Relaxed surfaces of Ga2S3 (I41/amd)

Miller indices refer to the conventional cell with roughly a = 7.1 Å, c = 30.1 Å. A slab's termination, or an adsorbate's site, needn't be the most stable one. Unless it was free, the lattice is the bulk crystal's, which may come from another functional.

A (001) slab (16 Ga and 24 S atoms), relaxed in r2SCAN:
40
Lattice="7.184 0 0 0 7.184 0 0 0 26.7599" pbc="T T F"
S 0 3.781 6.813
S 0 6.995 6.813
S 3.592 3.766 7.212
S 3.592 7.011 7.212
Ga 1.776 5.388 7.384
Ga 5.408 5.388 7.384
Ga 0 1.796 8.04
Ga 3.592 0.089 9.54
S 1.803 1.796 9.544
S 5.381 1.796 9.544
Ga 3.592 3.503 9.54
S 1.863 5.388 9.699
S 5.321 5.388 9.699
Ga 0 5.388 11.003
S 3.592 0.111 11.907
S 3.592 3.481 11.907
Ga 1.944 1.796 12.063
Ga 5.24 1.796 12.063
S 0 0.135 12.241
S 0 3.457 12.241
S 1.661 1.796 14.519
S 5.523 1.796 14.519
Ga 0 3.74 14.697
Ga 0 7.036 14.697
S 1.685 5.388 14.852
S 5.499 5.388 14.852
Ga 3.592 1.796 15.756
S 3.592 3.659 17.061
S 3.592 7.117 17.061
S 0 3.599 17.216
Ga 1.707 5.388 17.22
Ga 5.477 5.388 17.22
S 0 7.177 17.216
Ga 0 1.796 18.72
Ga 3.592 0.02 19.376
Ga 3.592 3.572 19.376
S 1.969 5.388 19.548
S 5.215 5.388 19.548
S 1.985 1.796 19.946
S 5.199 1.796 19.946

A (001) slab (16 Ga and 24 S atoms), relaxed in r2SCAN:
40
Lattice="7.184 0 0 0 7.184 0 0 0 29.0726" pbc="T T F"
S 1.77 5.595 6.807
S 5.414 5.595 6.807
Ga 3.592 5.553 8.039
Ga 0 5.468 8.109
S 3.592 3.089 8.737
S 0 0.314 9.522
S 0 3.587 9.527
Ga 1.976 1.713 9.626
Ga 5.208 1.713 9.626
S 3.592 7.138 9.754
S 1.665 1.974 11.949
S 5.519 1.974 11.949
Ga 0 3.971 11.868
Ga 0 0.023 12.093
S 1.704 5.553 12.171
S 5.48 5.553 12.171
Ga 3.592 1.946 13.209
S 0 0.08 14.537
S 3.592 0.08 14.536
S 0 3.768 14.489
Ga 1.796 5.467 14.536
Ga 5.388 5.467 14.536
S 3.592 3.768 14.584
Ga 0 1.946 15.863
S 1.888 5.553 16.902
S 5.296 5.553 16.902
Ga 3.592 0.023 16.98
S 1.927 1.974 17.124
S 5.257 1.974 17.124
Ga 3.592 3.971 17.204
S 0 7.138 19.319
Ga 1.616 1.713 19.446
Ga 5.568 1.713 19.446
S 3.592 3.587 19.545
S 3.592 0.314 19.55
S 0 3.089 20.336
Ga 3.592 5.468 20.964
Ga 0 5.553 21.034
S 1.822 5.595 22.265
S 5.362 5.595 22.265

A (110) slab (48 Ga and 72 S atoms), relaxed in r2SCAN with the first 42 atoms held:
120
Lattice="10.1598 0 0 -5.0799 15.1165 0 0 0 29.1797" pbc="T T F"
Ga 3.81 1.365 12.05
Ga -1.27 6.193 12.05
Ga 7.729 2.482 13.211
Ga 4.971 5.077 13.211
S -2.449 10.189 13.229
S -0.091 12.486 13.229
Ga 0 0 13.32
S 7.648 0.008 13.291
S -0.066 2.35 13.254
S 2.606 5.208 13.254
S 0.029 7.566 13.348
Ga 2.54 7.558 13.32
S 5.051 7.55 13.291
S -2.569 15.108 13.348
S 5.171 2.631 13.411
S 7.529 4.927 13.411
S 2.474 9.908 13.386
Ga 0.109 10.04 13.429
Ga -2.649 12.635 13.429
S 5.146 12.766 13.386
Ga 6.35 8.923 14.59
Ga 1.27 13.751 14.59
S 7.529 2.631 15.769
S 5.171 4.927 15.769
S 2.511 7.566 15.831
S 0.066 9.908 15.794
Ga 2.431 10.04 15.751
Ga 5.189 12.635 15.751
S -2.606 12.766 15.794
S -5.051 15.108 15.831
Ga 2.54 0 15.86
S 5.051 0.008 15.888
S 2.606 2.35 15.926
S -0.066 5.208 15.926
S -2.511 7.55 15.888
Ga 0 7.558 15.86
Ga 4.971 2.482 15.969
Ga 7.729 5.077 15.969
S 4.989 10.189 15.951
S 2.631 12.486 15.951
Ga 8.89 1.365 17.13
Ga 3.81 6.193 17.13
S 4.244 1.987 7.408
S 8.171 5.385 7.597
S 2.126 10.432 7.796
S -3.19 14.513 7.768
S 0.137 7.804 7.992
S 4.989 11.957 7.955
S 2.848 14.757 8.047
S -0.109 13.051 8.1
S 5.216 7.6 8.157
S 0.175 2.568 8.308
S 2.366 5.111 8.338
Ga -2.405 7.488 8.316
S -2.407 9.847 8.263
Ga 4.15 0.005 8.399
Ga -0.108 0.378 8.354
Ga 2.483 2.848 8.407
Ga 0.089 5.616 8.4
Ga 5.474 9.814 8.541
Ga 2.772 12.422 8.581
Ga 1.326 9.083 9.378
Ga -3.899 13.144 9.42
Ga -0.007 12.601 10.372
Ga 5.029 7.534 10.549
S 4.972 0.062 10.615
Ga 2.608 15.015 10.583
S 0.094 5 10.737
S 7.629 7.492 10.723
Ga -2.492 9.914 10.701
S 5.084 14.806 10.658
S 7.766 2.238 10.751
S 2.412 2.642 10.777
Ga 2.671 5.228 10.827
S 5.016 5.192 10.809
S 2.597 7.66 10.784
S 5.269 9.87 10.819
S 2.316 12.719 10.808
Ga -0.086 2.647 10.887
S -0.05 10.198 10.873
S -2.405 12.378 10.877
Ga -0.086 4.911 18.292
S 2.674 10.296 18.303
S 5.03 12.477 18.306
Ga 2.671 2.33 18.352
S 5.016 2.366 18.371
S 0.094 2.558 18.443
S 2.412 4.916 18.403
S 7.766 5.321 18.429
S -2.763 9.956 18.371
S 0.189 12.804 18.361
S -2.483 15.014 18.396
S 7.629 0.066 18.456
S 0.004 7.869 18.522
Ga 2.588 12.761 18.478
Ga 5.029 0.025 18.631
S 4.972 7.496 18.565
Ga -2.472 7.66 18.597
Ga 5.073 10.074 18.808
Ga 1.181 9.53 19.76
Ga -3.754 13.592 19.802
Ga -2.308 10.252 20.598
Ga 0.394 12.861 20.639
Ga 0.089 1.942 20.779
S 2.366 2.447 20.841
Ga 2.483 4.71 20.773
Ga -0.108 7.18 20.825
Ga 4.15 7.554 20.78
Ga 7.755 0.07 20.864
S 0.175 4.99 20.871
S 2.673 12.828 20.917
S 0.137 15.075 21.023
S -2.232 7.918 21.133
S 4.971 9.624 21.08
S -0.091 10.717 21.224
S -4.943 14.871 21.188
S 1.89 8.161 21.411
S -2.954 12.243 21.384
S 8.171 2.173 21.583
S 4.244 5.571 21.772

A (112) slab (48 Ga and 72 S atoms), relaxed in r2SCAN with the first 46 atoms held:
120
Lattice="10.1598 0 0 0 15.9472 0 0 0 28.4452" pbc="T T F"
S 5.109 5.545 11.845
Ga 7.62 5.546 11.815
S 10.131 5.548 11.785
S 5.109 13.521 11.785
Ga 7.62 13.52 11.815
S 10.131 13.518 11.845
S 2.449 0.095 12.567
S 7.554 7.753 12.626
S 2.631 8.069 12.567
S 7.686 15.727 12.626
Ga 5.189 7.864 12.709
Ga 10.051 15.838 12.709
S 0.091 2.272 13.299
S 4.989 10.246 13.299
Ga 2.649 2.35 13.536
S 5.014 2.489 13.536
Ga 1.27 6.436 13.454
Ga 2.431 10.324 13.536
S 0.066 10.462 13.536
Ga 3.81 14.409 13.454
S 2.569 4.72 14.247
Ga 5.08 4.737 14.223
S 7.591 4.754 14.198
Ga 0 12.711 14.223
S 2.511 12.694 14.247
S 7.648 12.728 14.198
S 5.146 6.986 14.909
Ga 7.511 7.124 14.91
S 10.094 14.959 14.909
Ga 7.729 15.098 14.91
Ga 8.89 3.039 14.992
Ga 6.35 11.012 14.992
S 10.069 7.202 15.147
S 5.171 15.176 15.147
Ga 4.971 1.611 15.736
Ga 0.109 9.584 15.736
S 2.606 1.721 15.819
S 2.474 9.695 15.819
S 7.529 1.405 15.878
S 7.711 9.379 15.878
Ga 2.54 3.928 16.63
S 5.051 3.93 16.601
S 0.029 11.903 16.601
Ga 2.54 11.902 16.63
S 0.029 3.927 16.66
S 5.051 11.9 16.66
S 0.228 15.294 6.673
S 4.616 15.425 6.836
S 2.074 9.328 7.157
Ga 2.313 15.621 7.389
S 7.53 1.579 7.61
S 7.929 9.785 7.673
S 2.595 1.84 8.036
Ga 4.98 1.521 8.098
Ga 0.135 9.783 8.199
Ga 9.1 0.051 8.388
S 5.369 3.892 8.37
S 10.077 12.039 8.458
S 5.29 12.167 8.541
S 9.875 4.11 8.662
Ga 7.611 3.437 8.923
S 2.54 6.042 8.921
Ga 7.681 11.97 8.901
Ga 5.126 14.459 8.981
Ga 2.676 8.354 9.089
Ga 6.91 8.448 9.141
S 7.625 14.356 9.254
S 7.787 6.465 9.393
S 2.615 14.401 9.396
Ga 0.132 6.243 9.579
Ga 3.934 4.633 10.085
S 0.503 8.501 10.057
S 4.895 8.872 10.068
S 5.065 0.576 10.182
Ga 2.703 0.86 10.221
Ga 1.303 12.674 10.178
S 0.121 0.83 10.297
Ga 4.974 11.389 10.8
Ga 10.079 3.159 10.906
S 2.63 11.029 10.969
S 7.425 11.261 11.049
S 2.482 3.097 11.119
S 7.709 3.256 11.177
S 2.629 14.192 17.268
S 7.562 14.352 17.326
S 2.345 6.187 17.396
S 7.709 6.419 17.476
Ga 4.999 14.289 17.539
Ga 10.054 6.06 17.645
S 5.201 0.671 18.148
Ga 7.783 0.64 18.225
S 10.145 0.925 18.264
Ga 6.383 4.774 18.267
S 9.974 8.576 18.378
S 5.583 8.947 18.388
Ga 9.013 12.815 18.36
Ga 5.212 11.205 18.866
S 7.695 3.047 19.049
S 2.707 10.983 19.053
S 2.545 3.092 19.191
Ga 1.83 9 19.304
Ga 7.756 9.094 19.356
Ga 0.046 2.989 19.464
Ga 2.601 5.478 19.544
S 7.62 11.406 19.524
Ga 2.531 14.011 19.522
S 4.795 13.338 19.784
S 0.211 5.281 19.904
S 4.997 5.409 19.988
Ga 4.02 1.45 20.057
S 0.289 13.556 20.075
Ga 5.214 7.665 20.246
Ga 10.06 15.927 20.347
S 7.674 15.608 20.41
S 2.849 7.663 20.773
S 2.45 15.869 20.835
Ga 7.393 1.827 21.056
S 7.154 8.12 21.289
S 9.696 2.023 21.609
S 5.308 2.154 21.772

A (211) slab (64 Ga and 96 S atoms), relaxed in r2SCAN with the first 75 atoms held:
160
Lattice="15.9472 0 0 -4.8545 15.3129 0 0 0 28.3185" pbc="T T F"
Ga 0.889 0.282 11.273
Ga -1.658 12.041 11.254
Ga 0.699 4.507 11.529
S 3.081 5.13 11.536
Ga 6.315 11.968 11.46
S 11.271 5.346 11.638
S 8.57 12.948 11.593
S 0.596 12.888 11.764
Ga 13.52 5.971 11.928
S 5.642 14.367 12.092
S -0.179 6.597 12.218
S 8.011 6.813 12.32
Ga 10.393 7.435 12.327
S -2.332 14.307 12.263
Ga -0.077 15.287 12.396
Ga 10.203 11.661 12.582
Ga 7.896 15.215 12.602
S 7.148 0.619 12.708
S 12.712 8.224 12.69
S 4.736 8.28 12.709
S 15.121 0.6 12.762
Ga 7.055 9.122 12.92
S 4.149 2.114 13.194
S 12.122 2.071 13.318
S 9.437 9.612 13.304
Ga 3.848 6.275 13.381
S 1.68 9.845 13.36
Ga 6.355 2.857 13.525
Ga 14.329 2.857 13.525
Ga 3.928 10.514 13.525
S 0.589 3.644 13.732
S 6.177 11.183 13.691
S -1.581 11.416 13.746
Ga 4.009 14.752 13.67
S 8.562 3.601 13.856
Ga 0.801 11.906 14.13
S 5.563 5.096 14.343
S 13.537 5.115 14.289
S 3.121 12.748 14.341
Ga -0.04 5.813 14.449
S 11.091 12.804 14.361
Ga -2.347 9.367 14.468
Ga 7.933 5.741 14.655
Ga -2.537 13.592 14.723
S -0.155 14.215 14.73
S 10.188 6.721 14.788
S 8.035 14.431 14.833
S 2.215 6.66 14.959
Ga 10.284 15.056 15.123
S 7.26 8.139 15.286
S 1.44 0.369 15.412
S 9.629 0.585 15.515
Ga 12.011 1.208 15.522
S -0.714 8.079 15.458
Ga 1.541 9.059 15.591
Ga 11.821 5.433 15.777
Ga 9.515 8.987 15.796
S 14.33 1.996 15.884
S 6.354 2.052 15.904
S 3.911 9.704 15.903
S 11.885 9.685 15.957
Ga 8.673 2.894 16.115
S 0.912 11.199 16.389
S 11.055 3.384 16.499
S 8.886 11.156 16.513
Ga 5.466 0.048 16.576
S 3.298 3.617 16.554
Ga 5.546 4.286 16.72
Ga 3.119 11.943 16.72
Ga 11.093 11.943 16.72
S 7.795 4.955 16.886
S 0.038 5.188 16.941
Ga 5.627 8.525 16.864
S -2.648 12.729 16.927
S 5.326 12.686 17.051
S 3.449 8.124 6.817
S 9.901 1.271 7.235
S -0.064 8.782 7.281
S 12.746 10.067 7.929
S 9.84 11.931 7.942
Ga 2.069 9.431 7.97
S 1.363 11.571 8.22
S 11.693 4.224 8.302
Ga -1.018 10.707 8.516
Ga 9.608 3.028 8.551
Ga -0.277 7.057 8.65
S 1.233 5.448 8.731
Ga 3.112 6.834 8.652
S 8.619 5.21 8.784
Ga 11.851 12.202 8.912
S -1.824 12.893 9.027
S 6.573 13.289 9.025
Ga 10.374 0.084 9.167
S 3.121 14.412 9.219
S 5.471 6.902 9.252
Ga 8.91 13.418 9.28
Ga 10.677 5.956 9.54
S 13.652 6.82 9.519
S 11.038 14.559 9.467
Ga 12.741 2.969 9.826
S 12.57 0.833 9.993
S 10.52 8.194 10.003
Ga 12.791 9.02 9.988
S 4.946 0.848 10.12
S 2.509 8.534 10.095
Ga 2.267 12.526 10.139
Ga 7.251 0.906 10.38
Ga 4.8 8.858 10.435
S 9.31 1.952 10.523
S 1.668 2.387 10.493
Ga 7.005 5.669 10.477
S 6.916 9.826 10.595
S -1.003 9.868 10.666
Ga 3.92 2.879 11.099
S 6.252 3.667 11.111
S 3.984 11.321 11.095
S 11.888 11.266 11.115
S 14.319 3.802 11.157
Ga 2.306 5.57 17.279
S 2.376 14.166 17.475
S 10.321 14.194 17.483
Ga -3.058 15.014 17.517
Ga -0.564 2.95 17.716
S 12.715 6.223 17.668
S 4.728 6.56 17.683
Ga -0.95 7.229 17.912
Ga 4.827 14.923 17.917
S 11.871 0.436 17.997
S 1.374 8.067 18.094
S 3.94 0.256 18.233
S 9.721 8.267 18.196
Ga 8.278 13.975 18.309
S -1.877 9.353 18.395
S 8.801 1.806 18.54
Ga 3.33 2.565 18.574
Ga 12.159 4.044 18.591
Ga 8.822 10.444 18.65
Ga 11.778 9.23 18.736
S 1.142 1.688 18.789
S 6.403 9.637 18.781
Ga 5.565 11.859 19.129
S 11.029 11.304 19.156
S 5.436 3.267 19.307
S 2.94 11.32 19.31
S 13.934 2.99 19.371
Ga 6.825 1.511 19.524
S 2.336 4.899 19.574
Ga 3.557 6.718 19.683
S 7.827 12.372 19.793
Ga 2.601 13.6 19.768
Ga 1.81 9.361 20.048
S -1.138 6.441 20.246
S 4.813 13.908 20.157
S 11.015 4.788 20.374
Ga 12.522 6.372 20.419
Ga -1.494 8.732 20.58
S 1.427 15.149 20.867
S 3.572 8.334 21.084
S 12.166 8.482 21.104
S 0.161 9.887 21.466
